Relaxed surfaces of CuBe2 (Fd-3m)

Miller indices refer to the conventional cell with roughly a = 5.9 Å. A slab's termination, or an adsorbate's site, needn't be the most stable one. Unless it was free, the lattice is the bulk crystal's, which may come from another functional.

A (111) slab (20 Be and 10 Cu atoms), relaxed in r2SCAN with the first 13 atoms held:
30
Lattice="4.216 0 0 -2.108 3.6512 0 0 0 30.0608" pbc="T T F"
Cu 1.054 1.826 11.373
Be 0 0 12.664
Be 2.108 0 12.664
Be -1.054 1.826 12.664
Cu 1.054 1.826 13.955
Be -1.054 3.043 14.385
Cu 3.162 0.609 14.815
Be 1.054 0.609 16.106
Be 0 2.434 16.106
Be 2.108 2.434 16.106
Cu 3.162 0.609 17.397
Be 1.054 1.826 17.827
Cu -1.054 3.043 18.258
Cu 3.162 0.609 7.281
Be 1.054 1.826 7.412
Cu -1.054 3.043 7.977
Be 0.006 1.22 9.218
Be 2.102 1.22 9.218
Be 1.054 3.036 9.218
Cu -1.054 3.043 10.541
Be 3.162 0.609 10.938
Be 0.001 1.217 19.551
Be 2.107 1.217 19.551
Be 1.054 3.042 19.551
Cu -1.054 3.043 20.807
Be 3.162 0.609 21.294
Cu 1.054 1.826 21.756
Be -1.054 1.867 22.953
Be -2.072 3.63 22.953
Be -0.036 3.63 22.953

A (110) slab (20 Be and 10 Cu atoms), relaxed in r2SCAN with the first 12 atoms held:
30
Lattice="4.216 0 0 0 5.9623 0 0 0 23.626" pbc="T T F"
Be 0 0 10.232
Be 2.108 0 10.232
Cu 1.054 2.236 10.232
Cu 3.162 3.726 10.232
Be 3.162 1.491 11.286
Be 1.054 4.472 11.286
Cu 1.054 0.745 12.34
Be 0 2.981 12.34
Be 2.108 2.981 12.34
Cu 3.162 5.217 12.34
Be 3.162 1.491 13.394
Be 1.054 4.472 13.394
Be 3.162 1.082 7.184
Be 1.054 4.88 7.184
Be 0 2.981 8.02
Be 2.108 2.981 8.02
Cu 1.054 0.844 8.153
Cu 3.162 5.118 8.153
Be 3.162 1.544 9.2
Be 1.054 4.419 9.2
Be 0 0 14.412
Be 2.108 0 14.412
Cu 1.054 2.287 14.383
Cu 3.162 3.675 14.383
Be 3.162 1.4 15.602
Be 1.054 4.562 15.602
Cu 1.054 0.817 16.346
Cu 3.162 5.146 16.346
Be 0 2.981 16.427
Be 2.108 2.981 16.427

A (311) slab (48 Be and 24 Cu atoms), relaxed in r2SCAN:
72
Lattice="7.3023 0 0 2.4341 8.073 0 0 0 24.9262" pbc="T T F"
Be 4.296 4.215 7.235
Cu 6.777 1.277 7.883
Be 6.142 3.649 7.899
Cu 7.907 5.32 7.906
Be 3.005 5.667 7.948
Be 7.058 7.774 7.93
Be 1.91 1.602 7.978
Be 2.43 3.706 7.963
Be 3.732 7.707 7.967
Cu 4.308 2.101 8.237
Cu 5.444 5.971 8.243
Be 9.093 7.185 8.745
Be 7.936 3.097 8.863
Cu 3.035 0.185 9.515
Cu 4.255 4.223 9.642
Be 5.458 0.566 9.717
Be 2.476 2.579 9.747
Be 3.643 6.586 9.745
Be 7.275 6.613 9.729
Be 6.092 2.575 9.757
Be 6.686 4.576 9.763
Cu 0.648 0.904 10.033
Cu 1.848 4.947 10.032
Be 4.272 2.016 10.685
Be 5.48 6.055 10.679
Cu 7.911 3.113 11.336
Cu 9.117 7.165 11.313
Be 6.098 1.454 11.544
Be 2.437 1.463 11.565
Be 3.05 3.482 11.581
Be 3.656 5.508 11.576
Be 7.321 5.508 11.55
Be 4.259 7.524 11.562
Cu 5.492 3.856 11.818
Cu 6.687 7.885 11.782
Be 0.609 0.917 12.461
Be 1.825 4.955 12.466
Cu 4.245 2.015 13.109
Cu 5.484 6.06 13.145
Be 6.081 0.363 13.35
Be 6.687 2.39 13.345
Be 2.415 0.363 13.376
Be 3.638 4.417 13.383
Be 7.299 4.408 13.361
Be 7.912 6.42 13.365
Cu 1.826 2.758 13.591
Cu 3.053 6.779 13.613
Be 5.465 3.855 14.241
Be 6.69 7.889 14.247
Cu 0.586 0.924 14.894
Cu 1.786 4.967 14.893
Be 3.051 1.295 15.163
Be 3.644 3.296 15.169
Be 7.261 3.293 15.179
Be 4.279 5.305 15.209
Be 4.895 7.331 15.197
Be 8.527 7.358 15.181
Cu 5.481 1.649 15.284
Cu 6.702 5.687 15.411
Be 1.801 2.774 16.064
Be 3.078 6.76 16.181
Cu 5.428 3.77 16.689
Cu 6.727 7.973 16.683
Be 7.826 4.269 16.948
Be 6.731 0.204 16.978
Cu 1.829 0.551 17.02
Be 3.595 2.222 17.028
Be 7.306 2.165 16.963
Cu 2.959 4.594 17.044
Be 5.112 6.17 16.996
Be 8.438 6.238 16.96
Be 5.441 1.657 17.691

A (100) slab (40 Be and 20 Cu atoms), relaxed in r2SCAN:
60
Lattice="5.9623 0 0 0 5.9623 0 0 0 29.0458" pbc="T T F"
Cu 5.217 0.745 7.35
Be 5.876 2.955 7.849
Be 4.558 4.498 7.849
Be 3.008 0.086 7.851
Be 1.464 1.404 7.851
Cu 3.67 2.293 8.538
Cu 0.802 5.16 8.538
Be 0.01 1.502 9.348
Be 1.49 2.982 9.29
Be 2.981 4.471 9.29
Be 4.461 5.951 9.348
Cu 2.236 0.745 10.047
Cu 5.217 3.726 10.049
Be 4.467 1.494 10.809
Be 2.978 2.983 10.789
Be 1.494 4.47 10.789
Be 0.004 5.959 10.809
Cu 0.748 2.237 11.55
Cu 3.724 5.216 11.55
Be 2.975 1.496 12.286
Be 4.467 2.987 12.285
Be 0.005 4.465 12.285
Be 1.497 5.957 12.286
Cu 5.217 0.745 13.032
Cu 2.236 3.726 13.038
Be 2.985 0 13.778
Be 1.487 1.49 13.778
Be 5.961 2.98 13.776
Be 4.473 4.473 13.776
Cu 3.727 2.236 14.523
Cu 0.744 5.217 14.523
Be 5.961 1.492 15.27
Be 1.487 2.981 15.268
Be 2.985 4.471 15.268
Be 4.473 5.961 15.27
Cu 2.236 0.745 16.008
Cu 5.217 3.726 16.014
Be 0.005 0.006 16.761
Be 4.467 1.484 16.761
Be 2.975 2.976 16.759
Be 1.497 4.477 16.759
Cu 0.748 2.235 17.496
Cu 3.724 5.218 17.496
Be 4.467 2.977 18.237
Be 0.004 4.475 18.237
Be 1.494 0.002 18.257
Be 2.978 1.488 18.257
Cu 5.217 0.745 18.996
Cu 2.236 3.726 18.998
Be 0.01 2.97 19.698
Be 4.461 4.483 19.698
Be 2.981 0.001 19.756
Be 1.49 1.49 19.756
Cu 3.67 2.179 20.508
Cu 0.802 5.274 20.508
Be 5.876 1.517 21.197
Be 1.464 3.067 21.195
Be 3.008 4.385 21.195
Be 4.558 5.936 21.197
Cu 5.217 3.726 21.696

A (331) slab (64 Be and 32 Cu atoms), relaxed in r2SCAN:
96
Lattice="8.432 0 0 2.108 9.1885 0 0 0 25.0828" pbc="T T F"
Be 3.163 1.804 7.306
Cu 3.179 5.927 7.454
Cu 7.364 5.911 7.465
Be 2.102 3.773 7.741
Be 4.221 3.767 7.74
Be 6.302 3.779 7.778
Be 8.455 3.789 7.782
Be 3.271 8.738 7.769
Be 7.276 8.748 7.781
Cu 1.098 1.711 8.36
Cu 5.225 1.716 8.374
Be 5.25 5.494 8.38
Be 9.508 5.507 8.358
Cu 3.165 0.184 8.739
Cu 7.376 0.214 8.674
Be 7.381 2.531 9.016
Be 2.107 7.309 8.967
Be 4.215 7.261 9.047
Be 6.324 7.256 9.045
Be 8.436 7.303 8.97
Be 3.162 2.679 9.198
Cu 3.159 5.028 9.692
Cu 7.382 5.029 9.694
Be 3.152 8.949 9.821
Be 7.386 8.942 9.838
Cu 1.056 3.636 9.992
Cu 5.27 3.63 10.004
Be 5.271 6.042 10.448
Be 9.488 6.073 10.426
Be 2.11 1.444 10.544
Be 4.212 1.441 10.548
Be 6.321 1.443 10.498
Be 8.435 1.445 10.496
Cu 9.484 8.431 11.033
Be 7.381 3.149 11.139
Cu 5.271 8.428 11.051
Be 3.161 3.134 11.231
Cu 3.157 6.999 11.316
Cu 7.383 7.01 11.326
Be 6.321 4.84 11.84
Be 8.434 4.841 11.84
Be 1.038 0.212 11.851
Be 5.287 0.242 11.882
Be 4.217 4.849 11.852
Be 2.109 4.851 11.851
Cu 1.05 2.662 12.36
Cu 5.272 2.655 12.39
Be 5.278 6.527 12.542
Be 9.478 6.53 12.541
Cu 3.166 1.206 12.722
Cu 7.376 1.214 12.693
Be 7.361 3.627 13.201
Be 3.178 3.657 13.232
Be 2.107 8.208 13.231
Be 4.215 8.207 13.232
Be 6.322 8.217 13.242
Be 8.435 8.217 13.243
Cu 7.373 6.047 13.757
Cu 3.167 6.059 13.766
Be 1.055 0.735 13.852
Be 5.267 0.719 13.944
Cu 5.272 4.627 14.05
Cu 9.485 4.629 14.031
Be 2.106 2.425 14.539
Be 8.436 2.427 14.535
Be 4.213 2.424 14.587
Be 6.327 2.425 14.585
Be 9.485 7.015 14.635
Be 5.268 6.985 14.657
Cu 3.16 0.233 15.091
Cu 7.378 0.239 15.079
Be 7.37 4.115 15.245
Be 3.172 4.109 15.262
Cu 3.165 8.03 15.391
Cu 7.374 8.029 15.389
Be 1.054 1.19 15.885
Be 2.109 5.797 16.036
Be 8.432 5.801 16.038
Be 5.267 1.338 16.066
Be 4.217 5.748 16.116
Be 6.32 5.755 16.112
Cu 1.051 3.685 16.344
Cu 5.272 3.655 16.409
Cu 3.118 2.158 16.722
Cu 7.423 2.152 16.709
Be 5.247 7.551 16.725
Be 9.506 7.564 16.703
Be 2.114 0.096 17.342
Be 4.193 0.079 17.301
Be 6.346 0.09 17.305
Be 8.427 0.102 17.343
Be 3.053 4.32 17.314
Be 7.48 4.31 17.302
Cu 3.145 7.13 17.629
Cu 7.392 7.146 17.617
Be 1.053 2.065 17.777

A (211) slab (72 Be and 36 Cu atoms), relaxed in r2SCAN:
108
Lattice="4.216 0 0 0 20.654 0 0 0 25.0935" pbc="T T F"
Be 2.122 2.06 7.234
Be 4.202 2.06 7.234
Be 3.162 4.835 7.64
Be 1.054 0.095 7.671
Be 3.162 15.354 7.686
Be 1.054 10.306 7.83
Cu 1.054 16.798 7.839
Cu 1.054 3.92 7.89
Cu 1.054 6.392 7.855
Cu 1.054 14.301 7.902
Be 0.029 8.541 8.223
Be 2.079 8.541 8.223
Be 0.036 18.951 8.199
Be 2.072 18.951 8.199
Cu 3.162 0.43 8.684
Be 3.162 6.821 8.788
Cu 3.162 10.698 8.848
Be 1.054 12.136 8.803
Be 3.162 17.229 8.808
Cu 3.162 13.338 8.945
Be 1.054 1.748 8.965
Cu 3.162 2.99 9.054
Be 2.116 5.161 9.546
Be 4.208 5.161 9.546
Be 2.118 15.513 9.514
Be 4.206 15.513 9.514
Be 3.162 18.987 10.018
Be 3.162 8.587 10.06
Cu 1.054 9.889 10.144
Cu 1.054 17.701 10.137
Cu 1.054 20.275 10.059
Be 1.054 3.454 10.191
Cu 1.054 7.329 10.169
Be 1.054 13.759 10.151
Be 2.114 12.019 10.681
Be 4.21 12.019 10.681
Be 0 1.729 10.762
Be 2.108 1.729 10.762
Be 3.162 0.01 11.306
Cu 3.162 6.437 11.325
Be 3.162 10.313 11.327
Be 1.054 15.484 11.33
Cu 3.162 16.8 11.317
Cu 3.162 3.874 11.401
Be 1.054 5.175 11.375
Cu 3.162 14.203 11.372
Be 2.113 8.59 11.935
Be 4.211 8.59 11.935
Be 2.112 18.942 11.89
Be 4.212 18.942 11.89
Cu 1.054 0.428 12.504
Be 3.162 1.721 12.547
Be 3.162 12.048 12.547
Cu 1.054 13.334 12.539
Be 1.054 17.219 12.515
Cu 1.054 3.014 12.589
Be 1.054 6.878 12.578
Cu 1.054 10.762 12.554
Be 2.112 5.154 13.204
Be 4.212 5.154 13.204
Be 2.113 15.507 13.159
Be 4.211 15.507 13.159
Cu 3.162 9.893 13.721
Be 1.054 18.921 13.718
Cu 3.162 20.222 13.693
Be 3.162 3.433 13.788
Cu 3.162 7.297 13.777
Be 1.054 8.613 13.764
Be 3.162 13.783 13.766
Cu 3.162 17.659 13.768
Be 0 1.713 14.331
Be 2.108 1.713 14.331
Be 2.114 12.077 14.412
Be 4.21 12.077 14.412
Be 1.054 10.337 14.942
Cu 1.054 14.207 14.95
Cu 1.054 16.767 14.924
Be 1.054 20.643 14.903
Cu 1.054 3.821 15.034
Cu 1.054 6.395 14.957
Be 3.162 15.51 15.033
Be 3.162 5.11 15.075
Be 2.116 18.936 15.547
Be 4.208 18.936 15.547
Be 2.118 8.584 15.58
Be 4.206 8.584 15.58
Cu 3.162 0.453 16.039
Be 1.054 1.694 16.129
Cu 3.162 10.759 16.149
Cu 3.162 13.399 16.246
Be 3.162 6.867 16.285
Be 1.054 11.96 16.291
Be 3.162 17.276 16.306
Cu 3.162 3.012 16.41
Be 0.036 5.145 16.894
Be 2.072 5.145 16.894
Be 0.029 15.555 16.87
Be 2.079 15.555 16.87
Cu 1.054 9.795 17.191
Cu 1.054 17.705 17.239
Cu 1.054 20.176 17.203
Cu 1.054 7.298 17.254
Be 1.054 13.79 17.264
Be 1.054 3.348 17.422
Be 3.162 8.742 17.407
Be 3.162 19.262 17.453
Be 2.122 1.382 17.859
Be 4.202 1.382 17.859

A (210) slab (64 Be and 32 Cu atoms), relaxed in r2SCAN:
96
Lattice="5.9623 0 0 0 13.3321 0 0 0 24.8057" pbc="T T F"
Cu 0.687 6.986 7.351
Be 4.802 2.649 7.549
Be 2.979 6.03 7.52
Be 1.751 9.186 7.52
Be 0.081 12.622 7.54
Cu 5.07 5.028 7.856
Be 5.922 10.576 7.926
Cu 2.094 11.613 7.873
Be 1.376 0.789 8.025
Be 2.972 3.963 7.993
Be 4.444 7.411 7.984
Cu 0.795 3.006 8.514
Cu 3.756 9.685 8.507
Be 2.993 2.01 8.746
Be 1.423 5.24 8.658
Be 0.001 8.665 8.742
Be 4.45 11.892 8.667
Cu 5.193 0.954 9
Cu 2.305 7.653 9.072
Be 2.945 13.312 9.3
Be 4.452 3.356 9.428
Be 5.904 6.637 9.424
Be 1.47 10.022 9.407
Cu 3.678 5.671 9.832
Cu 0.714 12.368 9.823
Be 1.505 1.328 10.073
Be 5.957 4.658 10.083
Be 4.448 7.996 10.053
Be 2.973 11.349 10.071
Cu 2.253 3.662 10.436
Cu 5.247 10.332 10.416
Be 1.5 5.986 10.724
Be 4.474 12.686 10.69
Be 0.002 2.662 10.751
Be 2.976 9.34 10.753
Cu 3.736 1.66 11.05
Cu 0.745 8.317 11.047
Be 0.002 0.669 11.408
Be 4.469 4.011 11.415
Be 2.977 7.334 11.411
Be 1.486 10.687 11.392
Cu 2.249 13.006 11.745
Cu 5.224 6.333 11.753
Be 1.49 1.992 12.079
Be 2.978 5.338 12.097
Be 4.471 8.657 12.063
Be 5.949 12.003 12.074
Cu 0.745 4.328 12.415
Cu 3.726 11.004 12.391
Be 4.471 0.008 12.727
Be 2.967 3.329 12.732
Be 1.49 6.675 12.743
Be 5.959 9.994 12.708
Cu 5.23 2.326 13.061
Cu 2.243 8.999 13.053
Be 2.983 1.331 13.398
Be 4.467 4.645 13.413
Be 5.959 7.998 13.395
Be 1.488 11.321 13.391
Cu 0.755 0.34 13.756
Cu 3.726 7.015 13.759
Be 1.492 2.646 14.116
Be 5.957 5.992 14.053
Be 4.482 9.346 14.082
Be 2.983 12.67 14.055
Cu 2.266 5 14.39
Cu 5.234 11.67 14.37
Be 4.486 0.672 14.733
Be 5.954 3.983 14.735
Be 2.976 10.674 14.723
Be 1.467 7.336 14.753
Cu 3.695 2.964 14.982
Cu 0.697 9.661 14.974
Be 4.451 5.31 15.399
Be 2.922 8.695 15.381
Be 1.471 11.976 15.378
Be 5.926 2.02 15.506
Cu 5.286 7.679 15.733
Cu 2.212 1.046 15.806
Be 1.469 3.44 16.139
Be 2.982 6.667 16.063
Be 4.404 10.092 16.148
Be 0.012 13.322 16.06
Cu 0.774 5.647 16.299
Cu 3.776 12.326 16.292
Be 4.357 1.211 16.78
Be 1.463 7.92 16.822
Be 5.953 11.369 16.813
Cu 5.075 3.719 16.933
Be 2.941 4.756 16.88
Cu 2.089 10.303 16.95
Be 3.062 2.71 17.266
Be 4.732 6.146 17.285
Be 5.96 9.302 17.286
Be 1.821 12.683 17.257
Cu 3.668 8.346 17.455
